Relaxed structures: Cs2AuAs

One point defect at a time was put into Cs2AuAs: As vacancy; Cs vacancy; Au vacancy. The perfect cell has 32 atoms. Its lattice was held, and the atoms relaxed.

A neutral As vacancy in Cs2AuAs (Cmcm), 32-atom cell, spin-polarized, relaxed in r2SCAN:
{"group": "Amm2", "cell": {"a": 11.136, "b": 13.595, "c": 15.635}, "sites": [["As", "2a", 0, 0, 0.2593], ["As", "2a", 0, 0, 0.7576], ["As", "2b", 0.5, 0, 0.5053], ["As", "4d", 0, 0.2481, 0.9939], ["As", "4e", 0.5, 0.2453, 0.2337], ["Au", "4d", 0, 0.1229, 0.8769], ["Au", "4d", 0, 0.126, 0.3766], ["Au", "4e", 0.5, 0.098, 0.1325], ["Au", "4e", 0.5, 0.1272, 0.6206], ["Cs", "4c", 0.1689, 0, 0.547], ["Cs", "4c", 0.1788, 0, 0.0498], ["Cs", "4c", 0.3276, 0, 0.3029], ["Cs", "4c", 0.3284, 0, 0.7854], ["Cs", "8f", 0.1684, 0.2481, 0.2049], ["Cs", "8f", 0.3302, 0.2487, 0.4537]]}

A neutral As vacancy in Cs2AuAs (Cmcm), 32-atom cell, spin-polarized, relaxed in PBEsol:
{"group": "Amm2", "cell": {"a": 10.959, "b": 13.18, "c": 15.521}, "sites": [["As", "2a", 0, 0, 0.2574], ["As", "2a", 0, 0, 0.7545], ["As", "2b", 0.5, 0, 0.5005], ["As", "4d", 0, 0.2473, 0.997], ["As", "4e", 0.5, 0.2467, 0.2362], ["Au", "4d", 0, 0.122, 0.8772], ["Au", "4d", 0, 0.1266, 0.3771], ["Au", "4e", 0.5, 0.101, 0.1292], ["Au", "4e", 0.5, 0.1246, 0.621], ["Cs", "4c", 0.1693, 0, 0.5476], ["Cs", "4c", 0.1772, 0, 0.0513], ["Cs", "4c", 0.3277, 0, 0.7892], ["Cs", "4c", 0.3283, 0, 0.3003], ["Cs", "8f", 0.1681, 0.2484, 0.2046], ["Cs", "8f", 0.3294, 0.2469, 0.4531]]}

A neutral Cs vacancy in Cs2AuAs (Cmcm), 32-atom cell, spin-polarized, relaxed in r2SCAN:
31
Lattice="0 7.8177 6.7974 0 -7.8177 6.7974 11.1361 0 0" pbc="T T T"
As 0.323 -1.55 1.699
Cs 4.34 -1.29 1.699
Au 5.522 3.855 3.379
Au 0.126 0.167 3.475
Cs 9.135 -2.55 4.801
Cs 7.419 1.091 4.919
Cs 1.806 -2.647 5.056
As 5.478 -2.201 5.109
Cs 3.572 1.145 5.082
Cs 1.806 5.17 5.14
As 5.478 5.617 5.087
As 11.044 1.921 5.24
Cs 9.135 5.267 5.395
Au 0.126 -7.65 6.721
Au 5.522 -3.963 6.817
Au 5.564 3.754 6.756
Au 11.07 0.017 6.853
As 5.586 -5.764 8.497
Cs 9.25 -5.178 8.497
Cs 1.946 -5.103 8.497
As 0.012 -1.854 8.497
Cs 3.68 -1.25 8.497
Cs 7.505 -1.272 8.497
As 5.559 1.972 8.497
Cs 1.895 2.798 8.497
Cs 9.146 2.79 8.497
Au 11.07 0.017 10.141
Au 5.564 3.754 10.237
As 11.044 1.921 11.754
Cs 3.572 1.145 11.912
Cs 7.419 1.091 12.075

A neutral Cs vacancy in Cs2AuAs (Cmcm), 32-atom cell, spin-polarized, relaxed in PBEsol:
31
Lattice="0 7.7604 6.59 0 -7.7604 6.59 10.9594 0 0" pbc="T T T"
As 0.305 -1.598 1.647
Cs 4.245 -1.289 1.647
Au 5.439 3.819 3.26
Au 0.115 0.149 3.375
Cs 8.992 -2.545 4.682
Cs 7.315 1.061 4.762
Cs 1.791 -2.632 4.903
Cs 3.52 1.127 4.923
As 5.398 5.63 4.908
As 5.398 -2.131 4.977
Cs 1.791 5.129 4.982
As 10.875 1.953 5.071
Cs 8.992 5.216 5.203
Au 0.115 -7.611 6.51
Au 5.475 3.735 6.524
Au 5.439 -3.941 6.625
Au 10.897 0.028 6.64
As 5.492 -5.794 8.237
Cs 1.914 -5.058 8.237
Cs 9.093 -5.112 8.237
As 0.005 -1.869 8.237
Cs 3.616 -1.228 8.237
Cs 7.375 -1.238 8.237
As 5.467 1.944 8.237
Cs 1.867 2.782 8.237
Cs 8.99 2.779 8.237
Au 10.897 0.028 9.835
Au 5.475 3.735 9.951
As 10.875 1.953 11.404
Cs 3.52 1.127 11.552
Cs 7.315 1.061 11.713

A neutral Au vacancy in Cs2AuAs (Cmcm), 32-atom cell, spin-polarized, relaxed in r2SCAN:
{"group": "P2/m", "cell": {"a": 10.36, "b": 11.136, "c": 10.36, "beta": 97.99}, "sites": [["As", "2m", 0.0053, 0, 0.2548], ["As", "2m", 0.4844, 0, 0.257], ["As", "2n", 0.242, 0.5, 0.5087], ["As", "2n", 0.2578, 0.5, 0.9927], ["Au", "1e", 0.5, 0.5, 0], ["Au", "1f", 0, 0.5, 0.5], ["Au", "1g", 0.5, 0, 0.5], ["Au", "2m", 0.241, 0, 0.2468], ["Au", "2n", 0.2498, 0.5, 0.7508], ["Cs", "4o", 0.0481, 0.3291, 0.2083], ["Cs", "4o", 0.2039, 0.1685, 0.5486], ["Cs", "4o", 0.2866, 0.167, 0.9528], ["Cs", "4o", 0.4542, 0.3292, 0.2965]]}

A neutral Au vacancy in Cs2AuAs (Cmcm), 32-atom cell, spin-polarized, relaxed in PBEsol:
{"group": "P2/m", "cell": {"a": 10.181, "b": 10.959, "c": 10.181, "beta": 99.33}, "sites": [["As", "2m", 0.0044, 0, 0.2565], ["As", "2m", 0.4888, 0, 0.2543], ["As", "2n", 0.2448, 0.5, 0.5058], ["As", "2n", 0.2551, 0.5, 0.9954], ["Au", "1e", 0.5, 0.5, 0], ["Au", "1f", 0, 0.5, 0.5], ["Au", "1g", 0.5, 0, 0.5], ["Au", "2m", 0.2427, 0, 0.2476], ["Au", "2n", 0.2501, 0.5, 0.7507], ["Cs", "4o", 0.0486, 0.3286, 0.2075], ["Cs", "4o", 0.2032, 0.1688, 0.5504], ["Cs", "4o", 0.2887, 0.1676, 0.9524], ["Cs", "4o", 0.4533, 0.3287, 0.2975]]}
